Relaxed structures: P4/mbm Nb3B2(110) on Im-3m W(110)

1 cell of Nb3B2(110) on 4 of W(110), with [001] along [001]; the film is strained by +2.0% and −4.0% in the plane and +0.9% along its normal. The learned potential PET-MAD placed the film on the substrate, for up to three pairs of terminations. DFT then relaxed up to 6 Å on each side of the interface, with the rest of the substrate held and the rest of the film rigid, and the same atoms of each slab alone.

The interface (12 B, 18 Nb and 24 W atoms), relaxed in r2SCAN+rVV10:
54
Lattice="1.8238 2.5792 0 -7.295 5.1584 0 0 0 38.4" pbc="T T F"
W -1.823 1.292 6.859
W 0.913 1.292 6.859
W -5.47 3.871 6.859
W -2.735 3.872 6.859
W 0.001 0.001 9.011
W -3.646 2.58 9.011
W -0.911 2.58 9.011
W -4.558 5.16 9.011
W -1.824 1.29 11.239
W 0.912 1.29 11.239
W -5.471 3.869 11.239
W -2.736 3.869 11.239
W -3.648 2.579 13.438
W 0 0 13.499
W -0.895 2.567 13.477
W -4.577 5.171 13.477
W -2.736 3.869 15.58
W -1.781 1.259 15.716
W -5.515 3.9 15.716
W 0.911 1.29 15.808
W -3.648 2.58 17.696
W -0.961 2.614 17.922
W -4.512 5.125 17.922
W -0.001 0.001 18.432
B -2.736 3.869 19.316
B 0.15 1.828 19.97
B -5.623 5.91 19.97
Nb -2.302 1.628 20.157
Nb -4.995 3.532 20.157
B -2.736 3.87 21.106
Nb -0.001 0.001 21.617
Nb -0.896 2.568 22.321
Nb -4.577 5.171 22.321
Nb -3.648 2.58 22.951
B 0.911 1.29 23.554
Nb -1.306 0.923 24.503
B -1.961 3.321 24.516
Nb -5.991 4.237 24.503
B -3.512 4.418 24.516
B 0.911 1.29 25.438
Nb -3.649 2.58 26.093
Nb -0.911 2.579 26.708
Nb -4.563 5.162 26.709
Nb 1.822 2.58 27.335
B -2.737 3.869 27.968
B 0.128 1.842 28.935
Nb -4.953 3.502 28.889
Nb -0.52 4.236 28.889
B -5.603 5.896 28.933
B -2.737 3.869 29.814
Nb 0 0 30.387
Nb -0.946 2.604 31.202
Nb -4.521 5.129 31.203
Nb -3.647 2.58 31.565

The strained slab of P4/mbm Nb3B2(110) alone (12 B and 18 Nb atoms), relaxed in r2SCAN+rVV10:
30
Lattice="1.8238 2.5792 0 -7.295 5.1584 0 0 0 25.6" pbc="T T F"
B -2.737 3.87 6.69
Nb -2.38 1.683 7.358
Nb -4.917 3.477 7.358
B 0.153 1.826 7.551
B -5.627 5.913 7.551
B -2.737 3.87 8.435
Nb -0.001 0.001 8.937
Nb -0.924 2.588 9.599
Nb -4.55 5.152 9.599
Nb -3.649 2.58 10.23
B 0.911 1.291 10.88
Nb -1.307 0.924 11.803
B -1.961 3.321 11.812
Nb -5.991 4.237 11.803
B -3.513 4.419 11.812
B 0.911 1.29 12.737
Nb -3.649 2.58 13.392
Nb -0.911 2.579 14.007
Nb -4.563 5.162 14.008
Nb 1.822 2.58 14.634
B -2.737 3.869 15.267
B 0.128 1.842 16.234
Nb -4.953 3.503 16.188
Nb -0.52 4.236 16.188
B -5.604 5.896 16.232
B -2.737 3.869 17.113
Nb 0 0 17.686
Nb -0.947 2.604 18.501
Nb -4.521 5.129 18.502
Nb -3.648 2.58 18.864

The interface (12 B, 18 Nb and 24 W atoms), relaxed in r2SCAN+rVV10:
54
Lattice="1.8238 2.5792 0 -7.295 5.1584 0 0 0 38.4" pbc="T T F"
W -1.823 1.292 6.633
W 0.913 1.292 6.633
W -5.47 3.871 6.633
W -2.735 3.872 6.633
W 0.001 0.001 8.784
W -3.646 2.58 8.784
W -0.911 2.58 8.784
W -4.558 5.16 8.784
W -1.824 1.29 11.012
W 0.912 1.29 11.012
W -5.471 3.869 11.012
W -2.736 3.869 11.012
W -0.004 0.003 13.248
W -3.644 2.576 13.248
W -4.56 5.158 13.237
W -0.912 2.579 13.255
W -1.824 1.289 15.501
W 0.894 1.302 15.485
W -5.472 3.869 15.457
W -2.719 3.857 15.485
W -4.56 5.158 17.592
W 1.782 2.608 17.731
W -1.783 5.129 17.732
W -0.912 2.579 17.795
Nb -3.648 6.448 19.793
Nb -2.783 3.902 20.037
Nb -6.336 6.414 20.037
Nb 0 3.868 20.508
B -4.56 5.158 21.513
B -0.164 2.05 22.207
B -1.66 3.108 22.207
Nb -2.309 5.501 22.346
Nb -4.987 7.394 22.346
B -4.56 5.158 23.295
Nb 0 3.868 23.84
Nb 0.897 1.299 24.516
Nb -2.722 3.858 24.516
Nb -3.648 6.448 25.129
B -0.912 2.578 25.785
Nb 1.305 2.945 26.713
B -3.797 4.626 26.713
Nb -1.307 4.79 26.713
B -5.323 5.692 26.714
B -0.911 2.579 27.63
Nb -5.472 3.87 28.289
Nb -2.75 3.88 28.93
Nb -6.368 6.44 28.933
Nb -1.825 1.29 29.551
B -4.559 5.159 30.089
B -0.174 2.059 30.968
B -1.647 3.1 30.967
Nb -4.209 2.977 31.166
Nb -6.729 4.76 31.169
B -4.557 5.159 31.795

The strained slab of P4/mbm Nb3B2(110) alone (12 B and 18 Nb atoms), relaxed in r2SCAN+rVV10:
30
Lattice="1.8238 2.5792 0 -7.295 5.1584 0 0 0 25.6" pbc="T T F"
Nb -3.648 6.446 6.707
Nb -2.785 3.902 7.114
Nb -6.333 6.41 7.113
Nb 0 3.866 7.886
B -4.559 5.156 8.459
B -0.13 2.024 9.351
B -1.694 3.13 9.351
Nb -2.34 5.521 9.376
Nb -4.955 7.37 9.376
B -4.559 5.156 10.324
Nb 0 3.866 10.959
Nb 0.908 1.29 11.58
Nb -2.732 3.864 11.579
Nb -3.648 6.446 12.203
B -0.911 2.577 12.858
Nb 1.306 2.943 13.786
B -3.796 4.625 13.786
Nb -1.306 4.789 13.786
B -5.322 5.69 13.787
B -0.911 2.578 14.703
Nb -3.648 6.447 15.362
Nb -2.749 3.879 16.003
Nb -6.368 6.438 16.006
Nb 0 3.868 16.625
B -4.558 5.157 17.162
B -0.174 2.057 18.041
B -1.646 3.099 18.04
Nb -6.729 4.758 18.242
Nb -2.385 5.555 18.239
B -4.556 5.158 18.868
